Relaxed crystal structures

CdAlGeAs3 (P4/nmm), relaxed in r2SCAN+rVV10:
{"group": "P4/nmm", "origin": 2, "cell": {"a": 3.796, "c": 16.798}, "sites": [["Cd", "2c", 0.25, 0.25, 0.25], ["Al", "2c", 0.25, 0.25, 0.5823], ["Ge", "2c", 0.25, 0.25, 0.9295], ["As", "2c", 0.25, 0.25, 0.0823], ["As", "2c", 0.25, 0.25, 0.4304], ["As", "2c", 0.25, 0.25, 0.7317]]}

CdAlGeAs3 (I-42d), relaxed in r2SCAN+rVV10:
{"group": "I-42d", "cell": {"a": 5.843, "c": 33.85}, "sites": [["Al", "4a", 0, 0, 0], ["Al", "4b", 0, 0, 0.5], ["Cd", "8c", 0, 0, 0.3296], ["Ge", "8c", 0, 0, 0.1657], ["As", "8d", 0.2378, 0.25, 0.125], ["As", "16e", 0.7669, 0.2717, 0.0395]]}

CdAlGeAs3 (Cc), relaxed in r2SCAN+rVV10:
{"group": "Cc", "cell": {"a": 7.03, "b": 12.387, "c": 6.978, "beta": 107.69}, "sites": [["Cd", "4a", 0, 0.0871, 0], ["Ge", "4a", 0.0184, 0.4181, 0.0047], ["Al", "4a", 0.0063, 0.7459, -0.0029], ["As", "4a", 0.396, 0.0809, 0.1332], ["As", "4a", 0.3744, 0.406, 0.1091], ["As", "4a", 0.373, 0.7648, 0.1287]]}

InAl2As3 (I-42d), relaxed in r2SCAN+rVV10:
{"group": "I-42d", "cell": {"a": 5.799, "c": 34.725}, "sites": [["Al", "4a", 0, 0, 0], ["Al", "4b", 0, 0, 0.5], ["In", "8c", 0, 0, 0.3317], ["Al", "8c", 0, 0, 0.1671], ["As", "8d", 0.2285, 0.25, 0.125], ["As", "16e", 0.7634, 0.2654, 0.0394]]}

CdAlGeAs3 (P2221), relaxed in r2SCAN+rVV10:
{"group": "P222_1", "cell": {"a": 50.895, "b": 5.837, "c": 5.854}, "sites": [["Cd", "2a", 0.0282, 0, 0], ["Ge", "2b", 0.0282, 0.5, 0.5], ["Cd", "2b", 0.0846, 0.5, 0], ["Ge", "2a", 0.0847, 0, 0.5], ["Cd", "2b", 0.1414, 0.5, 0.5], ["Ge", "2a", 0.141, 0, 0], ["Cd", "2a", 0.1977, 0, 0.5], ["Ge", "2b", 0.1975, 0.5, 0], ["Cd", "2a", 0.2525, 0, 0], ["Ge", "2b", 0.2549, 0.5, 0.5], ["Cd", "2b", 0.3095, 0.5, 0], ["Ge", "2a", 0.311, 0, 0.5], ["Al", "2a", 0.366, 0, 0], ["Al", "2b", 0.3649, 0.5, 0.5], ["Al", "2b", 0.4199, 0.5, 0], ["Al", "2a", 0.4186, 0, 0.5], ["Al", "2a", 0.4732, 0, 0], ["Al", "2b", 0.473, 0.5, 0.5], ["As", "2c", 0, 0.2772, 0.25], ["As", "4e", 0.0564, 0.7502, 0.2772], ["As", "4e", 0.1129, 0.2235, 0.2504], ["As", "4e", 0.1694, 0.7511, 0.222], ["As", "4e", 0.2258, 0.281, 0.2528], ["As", "4e", 0.282, 0.7583, 0.2732], ["As", "4e", 0.3389, 0.2367, 0.2552], ["As", "4e", 0.3923, 0.7435, 0.2469], ["As", "4e", 0.4462, 0.2475, 0.2512], ["As", "2d", 0.5, 0.7487, 0.25]]}

CdAlGeAs3 (Pc), relaxed in r2SCAN+rVV10:
{"group": "Pc", "cell": {"a": 8.262, "b": 37.276, "c": 7.003, "beta": 126.2}, "sites": [["Cd", "2a", 0.0014, 0.0278, 0.5006], ["Ge", "2a", 0.4999, 0.0288, 0.4974], ["Cd", "2a", 0.5021, 0.0844, 0.0002], ["Ge", "2a", 0.0001, 0.0854, -0.0027], ["Cd", "2a", 0.5016, 0.1428, 0.5013], ["Ge", "2a", -0.0001, 0.1409, 0.4976], ["Cd", "2a", 0, 0.199, 0], ["Ge", "2a", 0.4991, 0.1976, -0.0011], ["Cd", "2a", 0.0036, 0.2537, 0.5061], ["Ge", "2a", 0.4957, 0.2562, 0.4928], ["Cd", "2a", 0.4988, 0.3105, 0.0055], ["Ge", "2a", 0.0069, 0.3124, -0.0086], ["Al", "2a", -0.0072, 0.3675, 0.5], ["Al", "2a", 0.5061, 0.3654, 0.4946], ["Al", "2a", -0.0013, 0.4192, -0.0049], ["Al", "2a", 0.501, 0.4211, 0.0013], ["Al", "2a", -0.0004, 0.4741, 0.4987], ["Al", "2a", 0.5007, 0.4721, 0.4991], ["As", "2a", 0.137, 0.0321, 0.2452], ["As", "2a", 0.6103, 0.0246, 0.2452], ["As", "2a", 0.6368, 0.0824, 0.7436], ["As", "2a", 0.1108, 0.0877, 0.7452], ["As", "2a", 0.1096, 0.1388, 0.2444], ["As", "2a", 0.6371, 0.1442, 0.2452], ["As", "2a", 0.6082, 0.2031, 0.7452], ["As", "2a", 0.137, 0.1939, 0.7465], ["As", "2a", 0.132, 0.2592, 0.2429], ["As", "2a", 0.6126, 0.2506, 0.2476], ["As", "2a", 0.6349, 0.3103, 0.745], ["As", "2a", 0.1105, 0.3136, 0.738], ["As", "2a", 0.1276, 0.3653, 0.2566], ["As", "2a", 0.6296, 0.3689, 0.2554], ["As", "2a", 0.1298, 0.4209, 0.7546], ["As", "2a", 0.626, 0.4184, 0.7546], ["As", "2a", 0.1277, 0.4723, 0.2541], ["As", "2a", 0.6277, 0.4746, 0.2544]]}

CdAlGeAs3 (I-4), relaxed in r2SCAN+rVV10:
{"group": "I-4", "cell": {"a": 5.848, "c": 33.83}, "sites": [["Cd", "2a", 0, 0, 0], ["Ge", "2b", 0, 0, 0.5], ["Cd", "4f", 0, 0.5, 0.0856], ["Ge", "4f", 0, 0.5, 0.5844], ["Al", "4e", 0, 0, 0.1686], ["Al", "4e", 0, 0, 0.3337], ["Ge", "2c", 0, 0.5, 0.25], ["Cd", "2d", 0, 0.5, 0.75], ["As", "8g", 0.2733, 0.2486, 0.0423], ["As", "8g", 0.7394, 0.2293, 0.1279], ["As", "8g", 0.2378, 0.2671, 0.2071]]}

CdAlGeAs3 (I-4), relaxed in r2SCAN+rVV10:
{"group": "I-4", "cell": {"a": 5.85, "c": 101.426}, "sites": [["Cd", "2a", 0, 0, 0], ["Ge", "2b", 0, 0, 0.5], ["Cd", "4f", 0, 0.5, 0.0282], ["Ge", "4f", 0, 0.5, 0.5283], ["Ge", "4e", 0, 0, 0.057], ["Cd", "4e", 0, 0, 0.5559], ["Ge", "4f", 0, 0.5, 0.0848], ["Cd", "4f", 0, 0.5, 0.5851], ["Al", "4e", 0, 0, 0.1121], ["Al", "4e", 0, 0, 0.6127], ["Cd", "4f", 0, 0.5, 0.1399], ["Ge", "4f", 0, 0.5, 0.6399], ["Al", "4e", 0, 0, 0.1674], ["Al", "4e", 0, 0, 0.6675], ["Ge", "4f", 0, 0.5, 0.195], ["Cd", "4f", 0, 0.5, 0.6949], ["Al", "4e", 0, 0, 0.2225], ["Al", "4e", 0, 0, 0.7225], ["Cd", "2c", 0, 0.5, 0.25], ["Ge", "2d", 0, 0.5, 0.75], ["As", "8g", 0.2779, 0.2501, 0.0141], ["As", "8g", 0.7535, 0.22, 0.0424], ["As", "8g", 0.2295, 0.2551, 0.0707], ["As", "8g", 0.7612, 0.2695, 0.0992], ["As", "8g", 0.263, 0.2337, 0.1256], ["As", "8g", 0.735, 0.2358, 0.1542], ["As", "8g", 0.2352, 0.2645, 0.1806], ["As", "8g", 0.7645, 0.2646, 0.2093], ["As", "8g", 0.2646, 0.2354, 0.2357]]}

CdAlGeAs3 (C2), relaxed in r2SCAN+rVV10:
{"group": "C2", "cell": {"a": 52.592, "b": 11.439, "c": 5.815, "beta": 96.32}, "sites": [["Cd", "2a", 0, 0, 0], ["Cd", "2b", 0, 0.2475, 0.5], ["Ge", "2a", 0, 0.498, 0], ["Ge", "2b", 0, 0.7511, 0.5], ["Cd", "4c", 0.0558, 0.5002, 0.5556], ["Cd", "4c", 0.0576, 0.7457, 0.049], ["Ge", "4c", 0.0569, -0.0013, 0.5522], ["Ge", "4c", 0.0582, 0.2504, 0.064], ["Cd", "4c", 0.1121, -0.0011, 0.114], ["Al", "4c", 0.113, 0.2498, 0.6073], ["Al", "4c", 0.1128, 0.4991, 0.1113], ["Ge", "4c", 0.1141, 0.7486, 0.6217], ["Cd", "4c", 0.1668, 0.4984, 0.6667], ["Al", "4c", 0.1685, 0.7495, 0.1698], ["Al", "4c", 0.1675, -0.0005, 0.6688], ["Ge", "4c", 0.1682, 0.2481, 0.1674], ["Cd", "4c", 0.2227, -0.0017, 0.2232], ["Al", "4c", 0.2226, 0.2496, 0.7219], ["Al", "4c", 0.2225, 0.4991, 0.2227], ["Ge", "4c", 0.2227, 0.7485, 0.7236], ["As", "4c", 0.032, 0.1235, 0.2759], ["As", "4c", 0.0289, 0.3725, 0.811], ["As", "4c", 0.025, 0.6253, 0.2715], ["As", "4c", 0.0286, 0.8762, 0.7542], ["As", "4c", 0.0883, 0.6203, 0.8277], ["As", "4c", 0.0852, 0.8712, 0.3661], ["As", "4c", 0.0833, 0.1284, 0.8186], ["As", "4c", 0.086, 0.3728, 0.3273], ["As", "4c", 0.1418, 0.1278, 0.3976], ["As", "4c", 0.139, 0.3669, 0.9075], ["As", "4c", 0.1389, 0.6302, 0.3735], ["As", "4c", 0.1418, 0.8714, 0.8862], ["As", "4c", 0.1966, 0.6266, 0.9537], ["As", "4c", 0.1942, 0.8706, 0.4619], ["As", "4c", 0.1939, 0.1272, 0.9331], ["As", "4c", 0.1961, 0.3709, 0.4332], ["As", "4c", 0.2515, 0.1281, 0.5115], ["As", "4c", 0.2488, 0.3698, 0.0132]]}

CdAlGeAs3 (C2), relaxed in r2SCAN+rVV10:
{"group": "C2", "cell": {"a": 8.272, "b": 11.268, "c": 37.48, "beta": 96.31}, "sites": [["Cd", "2a", 0, 0, 0], ["Ge", "2a", 0, 0.4971, 0], ["Cd", "4c", 0.7788, 0.2473, 0.0562], ["Ge", "4c", 0.7796, 0.7476, 0.0568], ["Cd", "4c", 0.0562, 0.5012, 0.1132], ["Ge", "4c", 0.0597, -0.0054, 0.1147], ["Cd", "4c", 0.8416, 0.7477, 0.1696], ["Ge", "4c", 0.8273, 0.2468, 0.1698], ["Al", "4c", 0.1135, -0.0045, 0.2245], ["Al", "4c", 0.1159, 0.4989, 0.2269], ["Cd", "4c", 0.89, 0.2481, 0.2795], ["Ge", "4c", 0.8911, 0.7471, 0.28], ["Al", "4c", 0.1671, -0.0026, 0.3345], ["Al", "4c", 0.1679, 0.4972, 0.336], ["Cd", "4c", 0.9451, 0.747, 0.39], ["Ge", "4c", 0.945, 0.2474, 0.39], ["Al", "4c", 0.2227, -0.0027, 0.4446], ["Al", "4c", 0.2232, 0.4972, 0.4455], ["Cd", "2b", 0, 0.247, 0.5], ["Ge", "2b", 0, 0.7474, 0.5], ["As", "4c", 0.2382, 0.3711, 0.0034], ["As", "4c", 0.0456, 0.1204, 0.0612], ["As", "4c", 0.5134, 0.121, 0.0531], ["As", "4c", 0.317, 0.3719, 0.11], ["As", "4c", 0.7984, 0.3692, 0.1161], ["As", "4c", 0.072, 0.1207, 0.1692], ["As", "4c", 0.6015, 0.1178, 0.173], ["As", "4c", 0.364, 0.3777, 0.2281], ["As", "4c", 0.8643, 0.3794, 0.2213], ["As", "4c", 0.1545, 0.1184, 0.2793], ["As", "4c", 0.6274, 0.1188, 0.2816], ["As", "4c", 0.4157, 0.3781, 0.3318], ["As", "4c", 0.9191, 0.3779, 0.338], ["As", "4c", 0.1803, 0.1181, 0.3896], ["As", "4c", 0.7101, 0.1183, 0.3907], ["As", "4c", 0.4744, 0.3779, 0.4482], ["As", "4c", 0.9713, 0.378, 0.4418], ["As", "4c", 0.2643, 0.1182, 0.4996]]}

CdAlGeAs3 (Pc), relaxed in r2SCAN+rVV10:
{"group": "Pn", "cell": {"a": 8.222, "b": 20.978, "c": 6.716, "beta": 90}, "sites": [["Cd", "2a", 0, 0.0538, 0], ["Ge", "2a", 0.5038, 0.0598, -0.0068], ["Cd", "2a", 0.244, 0.2231, -0.004], ["Ge", "2a", 0.7331, 0.2285, -0.0085], ["Cd", "2a", 0.7473, 0.1178, 0.4931], ["Ge", "2a", 0.2514, 0.1095, 0.4927], ["Al", "2a", -0.0133, 0.3884, -0.0081], ["Al", "2a", 0.4893, 0.3916, -0.0077], ["Al", "2a", -0.0102, 0.2802, 0.493], ["Al", "2a", 0.4844, 0.2786, 0.4911], ["Cd", "2a", 0.7372, 0.4466, 0.4942], ["Ge", "2a", 0.2395, 0.4416, 0.4913], ["As", "2a", 0.0093, 0.0521, 0.3878], ["As", "2a", 0.4893, 0.0607, 0.3546], ["As", "2a", 0.2348, 0.2209, 0.388], ["As", "2a", 0.7391, 0.2349, 0.3546], ["As", "2a", 0.7431, 0.1181, 0.8838], ["As", "2a", 0.2616, 0.1063, 0.8547], ["As", "2a", 0.0009, 0.3888, 0.3602], ["As", "2a", 0.4759, 0.3876, 0.3597], ["As", "2a", 0.9764, 0.2789, 0.861], ["As", "2a", 0.5001, 0.2837, 0.8582], ["As", "2a", 0.7395, 0.4474, 0.8874], ["As", "2a", 0.2365, 0.4358, 0.8553]]}

CdAlGeAs3 (P21), relaxed in r2SCAN+rVV10:
{"group": "P2_1", "cell": {"a": 8.216, "b": 6.716, "c": 10.659, "beta": 100.37}, "sites": [["Cd", "2a", 0.1943, 0, 0.2824], ["Ge", "2a", 0.7044, -0.0055, 0.2844], ["Cd", "2a", 0.6467, 0.5007, 0.0701], ["Ge", "2a", 0.1343, 0.497, 0.0478], ["Al", "2a", 0.4716, 0.4957, 0.3925], ["Al", "2a", 0.9778, 0.4947, 0.3854], ["As", "2a", 0.2001, 0.3912, 0.2707], ["As", "2a", 0.7019, 0.3573, 0.3022], ["As", "2a", 0.645, 0.8906, 0.0619], ["As", "2a", 0.1279, 0.8594, 0.0493], ["As", "2a", 0.4882, 0.8635, 0.3891], ["As", "2a", 0.962, 0.8611, 0.398]]}

CdAlGeAs3 (Cc), relaxed in r2SCAN+rVV10:
{"group": "Cc", "cell": {"a": 7.082, "b": 12.296, "c": 7.065, "beta": 109.36}, "sites": [["Cd", "4a", 0, 0.0797, 0], ["Al", "4a", 0.005, 0.4145, -0.0074], ["Ge", "4a", -0.0084, 0.7437, -0.0009], ["As", "4a", 0.3913, 0.0778, 0.125], ["As", "4a", 0.3646, 0.402, 0.1125], ["As", "4a", 0.3659, 0.7571, 0.1239]]}

CdAlGeAs3 (P-4), relaxed in r2SCAN+rVV10:
{"group": "P-4", "cell": {"a": 5.85, "c": 33.814}, "sites": [["Cd", "1a", 0, 0, 0], ["Cd", "1d", 0.5, 0.5, 0.5], ["Cd", "2e", 0, 0, 0.3297], ["Cd", "2f", 0.5, 0.5, 0.1651], ["Cd", "2g", 0, 0.5, 0.4175], ["Al", "2g", 0, 0.5, 0.0825], ["Al", "2g", 0, 0.5, 0.2467], ["Al", "2g", 0, 0.5, 0.7515], ["Al", "2g", 0, 0.5, 0.9173], ["Ge", "1b", 0, 0, 0.5], ["Ge", "1c", 0.5, 0.5, 0], ["Ge", "2e", 0, 0, 0.1651], ["Ge", "2f", 0.5, 0.5, 0.3306], ["Ge", "2g", 0, 0.5, 0.5863], ["As", "4h", 0.2189, 0.254, 0.5423], ["As", "4h", 0.2337, 0.763, 0.792], ["As", "4h", 0.235, 0.7641, 0.1222], ["As", "4h", 0.2556, 0.7298, 0.6271], ["As", "4h", 0.2612, 0.7307, 0.2872], ["As", "4h", 0.2644, 0.7352, 0.9571]]}

CdAlGeAs3 (C2), relaxed in r2SCAN+rVV10:
{"group": "C2", "cell": {"a": 12.741, "b": 5.842, "c": 48.799, "beta": 106.71}, "sites": [["Cd", "4c", 0.1689, -0.001, 0.0141], ["Ge", "4c", 0.5046, -0.0004, 0.0425], ["Ge", "4c", 0.84, -0.0004, 0.071], ["Cd", "4c", 0.1754, -0.0009, 0.0997], ["Cd", "4c", 0.5144, 0, 0.1276], ["Ge", "4c", 0.8489, -0.0006, 0.1558], ["Ge", "4c", 0.1856, 0.0001, 0.1853], ["Cd", "4c", 0.5196, 0.0019, 0.212], ["Cd", "4c", 0.8622, 0.0046, 0.2414], ["Ge", "4c", 0.1937, 0.0015, 0.2699], ["Ge", "4c", 0.5296, -0.0066, 0.2987], ["Cd", "4c", 0.861, -0.0081, 0.3254], ["Al", "4c", 0.1908, 0.0071, 0.3529], ["Al", "4c", 0.5215, 0.0051, 0.3808], ["Al", "4c", 0.8487, -0.0035, 0.4067], ["Al", "4c", 0.1798, -0.0013, 0.4332], ["Al", "4c", 0.5067, -0.0025, 0.4597], ["Al", "4c", 0.8362, -0.0022, 0.4872], ["As", "2a", 0, 0.2765, 0], ["As", "4c", 0.3463, 0.2505, 0.0317], ["As", "4c", 0.6722, 0.2238, 0.0569], ["As", "4c", 0.9983, 0.2505, 0.0818], ["As", "4c", 0.3446, 0.2758, 0.1135], ["As", "4c", 0.6914, 0.252, 0.1457], ["As", "4c", 0.0172, 0.2218, 0.1701], ["As", "4c", 0.3429, 0.2538, 0.1954], ["As", "4c", 0.6896, 0.2737, 0.2276], ["As", "4c", 0.0387, 0.2593, 0.2584], ["As", "4c", 0.3626, 0.2195, 0.2829], ["As", "4c", 0.6864, 0.2591, 0.3105], ["As", "4c", 0.0314, 0.2641, 0.3402], ["As", "4c", 0.3562, 0.2359, 0.3683], ["As", "4c", 0.6851, 0.2499, 0.3927], ["As", "4c", 0.0145, 0.242, 0.4198], ["As", "4c", 0.343, 0.2484, 0.4471], ["As", "4c", 0.6716, 0.2447, 0.4729], ["As", "2b", 0, 0.2476, 0.5]]}
